Relaxed surfaces of CdPb3Ru4O14 (R-3m)

Miller indices refer to the conventional cell with roughly a = 7.3 Å, c = 17.7 Å. A slab's termination, or an adsorbate's site, needn't be the most stable one. Unless it was free, the lattice is the bulk crystal's, which may come from another functional.

A (10-11) slab (4 Cd, 56 O, 12 Pb and 16 Ru atoms), relaxed in r2SCAN with the first 36 atoms held:
88
Lattice="7.2969 0 0 0 12.4971 0 0 0 24.8941" pbc="T T F"
Cd 3.552 2.054 10.638
Ru 7.283 2.054 10.638
Pb 1.839 5.162 10.63
Pb 5.487 5.195 10.646
Ru 3.634 8.303 10.638
Cd 7.201 8.303 10.638
Pb 1.839 11.443 10.646
Pb 5.487 11.411 10.63
O 3.691 4.005 11.339
O 0.043 10.253 11.339
O 1.442 1.202 11.683
O 5.929 1.217 11.74
O 7.289 3.702 11.694
O 2.281 7.465 11.74
O 5.09 7.451 11.683
O 3.641 9.951 11.694
O 3.643 1.591 13.233
O 5.822 5.349 13.154
O 1.419 5.372 13.194
O 7.291 7.84 13.233
O 2.174 11.598 13.154
O 5.068 11.62 13.194
Ru 1.816 0.983 13.618
Ru 5.464 0.985 13.602
Pb 3.657 4.108 13.61
Ru 7.29 4.108 13.61
Ru 1.816 7.233 13.602
Ru 5.464 7.232 13.618
Pb 0.008 10.357 13.61
Ru 3.642 10.357 13.61
O 7.291 0.377 13.987
O 1.419 2.845 14.026
O 3.643 6.626 13.987
O 5.068 9.094 14.026
O 5.822 2.868 14.066
O 2.174 9.116 14.066
O 1.316 1.273 7.262
O 5.856 1.258 7.309
O 7.267 3.648 7.346
O 2.207 7.507 7.309
O 4.965 7.522 7.262
O 3.619 9.897 7.346
Pb 3.686 0.064 7.421
Pb 0.037 6.313 7.421
O 3.626 2.598 7.678
Ru 1.757 3.082 7.713
O 7.274 8.847 7.678
Ru 5.405 9.33 7.713
Ru 7.295 0.039 7.766
Ru 5.506 3.09 7.771
Ru 3.646 6.287 7.766
Ru 1.858 9.339 7.771
O 2.183 4.993 7.912
O 5.831 11.242 7.912
O 5.025 4.953 8.032
O 1.377 11.202 8.032
O 3.661 0.217 9.604
O 0.008 0.36 9.623
O 1.465 2.891 9.586
O 5.848 2.92 9.607
O 0.013 6.466 9.604
O 3.656 6.608 9.623
O 5.113 9.14 9.586
O 2.2 9.168 9.607
O 2.23 0.756 15.466
O 5.09 0.808 15.456
O 7.219 4.495 15.507
O 5.879 7.005 15.466
O 1.442 7.057 15.456
O 3.571 10.743 15.507
O 3.867 4.166 16.018
O 0.218 10.414 16.018
Pb 5.468 2.842 16.478
Pb 1.819 9.091 16.478
Pb 1.798 3.009 16.625
Cd 3.687 6.185 16.645
Pb 5.447 9.257 16.625
Cd 0.039 12.434 16.645
Ru 0.003 6.159 16.702
Ru 3.651 12.408 16.702
O 7.163 1.937 17.319
O 3.515 8.186 17.319
O 3.744 1.638 17.488
O 1.462 5.423 17.461
O 0.096 7.886 17.487
O 5.111 11.671 17.461
O 5.945 5.481 17.619
O 2.296 11.729 17.619

A (10-11) slab (4 Cd, 56 O, 12 Pb and 16 Ru atoms, net moment 1.7 μB), relaxed in r2SCAN with the first 36 atoms held:
88
Lattice="7.2969 0 0 0 12.4971 0 0 0 26.3078" pbc="T T F"
Ru 1.816 0.983 11.292
Ru 5.464 0.985 11.276
Pb 3.657 4.108 11.284
Ru 7.29 4.108 11.284
Ru 1.816 7.233 11.276
Ru 5.464 7.232 11.292
Pb 0.008 10.357 11.284
Ru 3.642 10.357 11.284
O 7.291 0.377 11.661
O 1.419 2.845 11.7
O 5.822 2.868 11.74
O 3.643 6.626 11.661
O 2.174 9.116 11.74
O 5.068 9.094 11.7
O 2.281 0.751 13.154
O 5.09 0.766 13.211
O 7.289 4.515 13.2
O 1.442 7.014 13.211
O 5.929 7 13.154
O 3.641 10.763 13.2
O 3.691 4.212 13.555
O 0.043 10.461 13.555
Pb 5.487 3.022 14.248
Pb 1.839 9.271 14.248
Pb 1.839 3.055 14.264
Cd 3.552 6.163 14.256
Ru 7.283 6.163 14.256
Pb 5.487 9.303 14.264
Ru 3.634 12.411 14.256
Cd 7.201 12.411 14.256
O 0.043 1.865 14.957
O 3.691 8.113 14.957
O 3.641 1.562 15.312
O 1.442 5.311 15.301
O 7.289 7.811 15.312
O 5.09 11.559 15.301
O 0.082 2.802 7.058
O 2.236 9.178 7.317
O 3.659 6.651 7.374
O 5.084 9.109 7.357
O 7.247 6.271 7.475
O 3.54 12.425 7.54
O 0.076 0.062 7.584
Cd 0.017 8.272 8.088
Ru 3.647 8.31 8.216
Pb 1.818 5.323 8.332
Pb 1.894 11.252 8.282
Pb 5.415 11.267 8.255
Ru 0.027 1.767 8.393
Cd 3.659 1.844 8.399
Pb 5.468 5.398 8.392
O 3.813 3.905 8.611
O 0.099 10.192 8.972
O 1.551 1.23 9.314
O 5.775 1.221 9.287
O 2.213 7.445 9.412
O 5.101 7.439 9.402
O 3.606 9.942 9.394
O 7.26 3.599 9.455
O 5.829 5.356 10.822
O 2.157 11.59 10.784
O 5.064 11.619 10.85
O 3.645 1.569 10.881
O 1.388 5.384 10.877
O 7.288 7.829 10.954
O 5.853 5.27 15.273
O 2.201 11.518 15.264
O 5.046 3.24 16.793
O 5.793 9.446 16.757
O 1.366 9.508 16.834
O 2.185 3.2 16.907
O 0 11.951 16.861
Ru 3.659 1.912 17.139
Ru 5.509 5.126 17.113
O 3.623 5.619 17.108
Ru 7.284 8.173 17.14
Ru 1.876 11.365 17.09
Ru 1.756 5.143 17.172
Pb 0.045 1.86 17.292
Pb 3.715 8.234 17.317
Ru 5.477 11.331 17.354
O 7.268 4.578 17.547
O 2.205 0.691 17.582
O 4.968 0.673 17.632
O 1.309 6.939 17.64
O 5.833 6.975 17.581
O 3.592 10.786 17.586
O 5.985 10.918 18.976

A (11-20) slab (4 Cd, 56 O, 12 Pb and 16 Ru atoms, net moment 1.2 μB), relaxed in r2SCAN with the first 36 atoms held:
88
Lattice="7.2256 0 0 0.1198 10.2804 0 0 0 29.0139" pbc="T T F"
Cd 3.613 0 12.13
Pb 0 0 12.234
O 5.484 1.856 12.22
O 1.866 4.385 12.218
Ru 0.06 5.14 12.212
Ru 3.673 5.14 12.219
O 5.479 5.895 12.218
O 1.861 8.424 12.22
O 1.927 1.206 12.269
O 5.418 9.074 12.269
O 4.049 3.865 13.645
O 3.297 6.416 13.645
O 6.91 3.845 13.668
O 0.435 6.435 13.668
Ru 5.443 2.565 14.042
Ru 1.903 7.716 14.042
Pb 1.82 2.579 14.065
Pb 5.525 7.701 14.065
O 6.895 1.28 14.4
O 0.45 9 14.4
O 4.043 1.315 14.507
O 3.302 8.965 14.507
Cd 0.06 5.14 15.779
Ru 0 0 15.868
Ru 3.613 0 15.861
O 1.807 0.755 15.867
O 5.414 3.284 15.869
O 1.745 3.934 15.917
Pb 3.673 5.14 15.883
O 5.6 6.346 15.917
O 1.931 6.996 15.869
O 5.539 9.525 15.867
O 3.988 1.295 17.317
O 6.849 1.275 17.294
O 0.496 9.005 17.294
O 3.357 8.985 17.317
O 3.614 0.003 6.963
O 1.765 3.946 8.517
O 5.579 6.331 8.515
Ru 3.613 0.001 8.641
Cd 0.059 5.139 8.638
O 1.754 0.648 8.73
O 5.512 3.328 8.657
Pb 3.672 5.14 8.671
O 1.832 6.95 8.656
O 5.593 9.635 8.728
Ru 0.001 0.001 8.833
O 3.935 1.428 9.814
O 3.412 8.85 9.81
O 6.929 1.298 10.139
O 0.42 8.984 10.137
Pb 1.828 2.622 10.29
Ru 5.459 2.646 10.336
Ru 1.887 7.634 10.335
Pb 5.52 7.66 10.286
O 3.976 3.867 10.74
O 3.368 6.411 10.74
O 6.913 3.836 10.856
O 0.436 6.442 10.856
Ru 1.903 7.708 17.65
Ru 5.471 2.583 17.656
Pb 1.827 2.574 17.777
Pb 5.489 7.727 17.768
O 4.016 3.868 18.041
O 3.339 6.387 17.973
O 6.835 3.882 18.124
O 0.528 6.507 18.245
Cd 3.532 0.073 19.314
O 5.389 1.785 19.508
Ru 0.071 5.145 19.513
Ru 3.664 5.188 19.471
O 1.96 8.571 19.513
Pb 7.336 10.185 19.529
O 1.866 4.33 19.582
O 5.488 5.946 19.561
O 5.235 9.027 19.836
O 1.923 1.306 20.086
O 3.164 6.465 20.702
O 6.926 3.803 20.891
O 4.017 3.873 20.976
Ru 5.425 2.708 21.126
O 0.455 6.36 21.095
Ru 1.707 7.739 21.169
O 0.238 8.882 21.432
Pb 1.835 2.929 21.538
Pb 5.435 7.554 21.472
O 5.724 1.754 22.484
O 2.686 8.211 22.478

A (10-14) slab (4 Cd, 56 O, 12 Pb and 16 Ru atoms, net moment 0.1 μB), relaxed in r2SCAN with the first 36 atoms held:
88
Lattice="7.2969 0 0 0 10.281 0 0 0 28.916" pbc="T T F"
O 1.419 1.018 11.605
O 5.822 1.023 11.559
O 2.281 3.568 11.629
O 5.09 3.589 11.574
O 0.043 6.074 12.913
O 3.643 1.583 12.977
Ru 1.816 2.302 13.013
Ru 5.464 2.291 13.026
O 3.641 5.622 13.028
Pb 1.839 7.446 13.036
Pb 5.487 7.429 13.004
O 7.289 9.252 13.011
O 7.291 3.01 13.063
O 3.691 8.8 13.127
O 5.929 1.026 14.411
O 5.068 3.575 14.435
O 1.442 1.005 14.466
O 2.174 3.57 14.481
Pb 0.008 4.846 14.826
Ru 3.642 4.846 14.826
Cd 3.552 9.986 14.826
Ru 7.283 9.986 14.826
O 2.174 6.122 15.171
O 5.068 6.117 15.217
O 1.442 8.687 15.186
O 5.929 8.666 15.241
O 3.691 0.892 16.525
O 7.289 0.439 16.641
Pb 1.839 2.246 16.616
Pb 5.487 2.263 16.648
O 3.641 4.07 16.624
O 7.291 6.682 16.589
Ru 1.816 7.39 16.639
Ru 5.464 7.401 16.626
O 0.043 3.617 16.739
O 3.643 8.109 16.676
O 3.29 4.082 6.435
O 7.247 0.938 6.789
Pb 0.086 5.299 7.441
Ru 7.285 9.804 7.732
Ru 3.653 5.057 7.771
O 5.743 8.764 7.825
Cd 3.649 9.692 7.798
O 2.215 6.236 7.946
O 5.117 6.15 7.89
O 1.562 8.81 7.857
O 3.658 1.279 8.67
O 0.104 4 9.192
O 0 6.837 9.168
O 0.016 0.439 9.404
O 3.657 4.124 9.387
Ru 1.842 7.472 9.442
Ru 5.461 7.465 9.405
O 3.652 8.172 9.45
Pb 1.805 2.322 9.543
Pb 5.533 2.333 9.496
O 2.265 6.234 10.838
O 5.121 6.16 10.818
O 5.851 8.727 10.839
O 1.404 8.709 10.857
Ru 3.638 4.91 11.228
Cd 7.214 4.879 11.154
Ru 0 9.98 11.222
Pb 3.673 10.077 11.285
O 2.167 6.118 18.056
O 5.124 6.148 18.052
O 1.491 8.686 18.05
O 5.781 8.661 18.059
Pb 3.632 9.873 18.447
Cd 0.01 4.83 18.535
Ru 3.646 4.904 18.519
Ru 7.29 9.854 18.527
O 5.76 0.771 18.922
O 5.154 3.676 18.917
O 1.488 0.727 19.056
O 2.134 3.755 19.076
O 3.619 1.623 19.744
O 0.014 2.873 19.875
Ru 5.464 2.229 20.042
Pb 5.479 7.339 19.997
Ru 1.819 2.233 20.117
O 3.764 5.71 20.184
O 7.194 9.008 20.166
O 7.093 6.1 20.277
Pb 1.803 7.317 20.256
O 3.886 8.618 20.312
O 5.418 2.178 21.708
O 1.87 2.199 21.77

A (12-32) slab (6 Cd, 84 O, 18 Pb and 24 Ru atoms, net moment 1.8 μB), relaxed in r2SCAN with the first 49 atoms held:
132
Lattice="10.2691 0 0 -4.9998 11.4534 0 0 0 28.24" pbc="T T F"
O -1.176 4.413 11.572
O -0.622 9.675 11.818
O 3.496 9.656 11.813
O -3.725 9.788 11.88
O 3.915 3.445 12.1
Cd 5.26 11.356 12.336
O 6.553 4.189 12.387
Ru -2.451 5.654 12.387
Pb 2.699 5.661 12.401
Ru 0.189 11.383 12.392
O -1.152 7.151 12.497
O 1.464 7.868 12.685
O 5.937 1.635 12.97
O 9.172 1.556 12.966
O 1.982 1.685 12.982
O 6.552 6.9 13.211
O 4.005 7.585 13.416
Ru 5.238 3.361 13.537
Ru 2.729 9.082 13.55
Pb 0.104 3.379 13.564
Pb -2.373 9.079 13.551
O 1.467 10.563 13.615
O -1.083 11.271 13.877
O -1.681 5.061 14.117
O 4.47 5.08 14.123
O 1.367 5.193 14.184
O 4.007 10.304 14.404
Cd 0.083 6.761 14.64
Ru 2.641 1.059 14.692
Pb 7.792 1.066 14.706
Ru 5.281 6.788 14.696
O -3.623 11.047 14.691
O 3.94 2.556 14.801
O 6.556 3.274 14.99
O -1.004 8.414 15.271
O 2.075 8.544 15.286
O 6.03 8.493 15.275
O 1.375 2.305 15.515
O -1.171 2.99 15.72
Ru 5.331 10.22 15.841
Pb 2.719 4.485 15.856
Ru 7.822 4.487 15.854
O 6.559 5.968 15.919
Pb 0.197 10.237 15.868
O 4.009 6.676 16.181
O 3.412 0.466 16.422
O 9.563 0.486 16.427
O 6.46 0.598 16.489
O -1.169 5.709 16.709
O 4.958 8.587 6.523
O 3.432 3.869 6.907
O 1.301 7.468 7.201
O 9.027 1.272 7.577
O 1.372 1.874 7.552
O 7.243 6.428 7.631
Pb 8.161 3.707 7.711
Cd 0.344 9.082 7.877
Pb 2.997 6.635 7.985
Ru 5.324 9.231 8.027
Ru 2.386 3.209 8.1
O -0.89 10.688 8.327
O -4.143 10.824 8.326
O 2.11 10.742 8.376
O 1.479 4.673 8.686
Pb 5.451 0.931 8.764
Ru -0.014 1.117 8.834
O -1.152 5.411 9.029
Ru -2.424 6.869 9.172
O 6.658 3.295 9.26
O 6.513 8.419 9.26
O 4.011 8.925 9.312
O 3.49 2.816 9.52
O -0.653 2.9 9.457
O -1.152 8.109 9.703
Ru 2.691 10.274 10.049
Pb -2.291 10.385 10.028
O 9.051 0.248 10.146
O 1.418 8.84 10.141
Cd 5.212 4.472 10.231
Ru 0.124 4.573 10.188
O 1.412 1.131 10.292
O 3.975 6.16 10.531
O 6.969 6.295 10.691
O 0.834 6.199 10.841
O 6.448 0.065 10.867
O 3.928 0.731 11.115
Pb 7.807 2.258 11.128
Ru 0.205 7.953 11.246
Ru 2.639 2.194 11.28
Pb 5.144 7.972 11.283
O 1.396 3.705 11.377
Cd 5.151 2.244 16.829
Ru 0.073 2.202 16.989
O 1.488 6.47 16.978
Ru 2.734 7.946 16.966
Pb -2.353 7.919 17.104
O 4.037 9.422 17.114
O -3.65 10.093 17.295
O 0.89 3.883 17.594
O 7.153 3.904 17.573
O 3.993 3.749 17.839
O 1.522 9.164 17.916
Ru 0.16 5.634 18.092
O -1.095 9.86 18.088
Pb 2.911 11.212 18.088
O 1.365 1.401 18.213
Pb 5.536 5.555 18.188
Ru -2.439 11.279 18.197
O 9.091 2.069 18.503
O -0.598 7.348 18.719
O 3.574 7.428 18.776
O 3.89 1.039 19.042
O 6.667 7.456 19.171
Pb 2.531 3.2 19.341
Cd 5.463 9.18 19.265
O -1.06 4.89 19.365
Ru 7.901 3.453 19.469
O 1.58 5.506 19.52
Ru 0.099 9.024 19.456
O 6.492 2.111 19.646
Ru 5.519 0.648 19.721
O -3.145 10.794 19.8
O 4.179 10.766 19.854
O 6.723 4.737 20.1
Ru 2.55 6.893 20.198
Pb 0.04 1.081 20.376
O 0.99 10.567 20.422
Pb -2.146 6.651 20.654
O 1.376 8.096 20.745
O -1.167 8.941 20.689
O 8.647 2.865 20.975
O 3.57 6.276 21.409
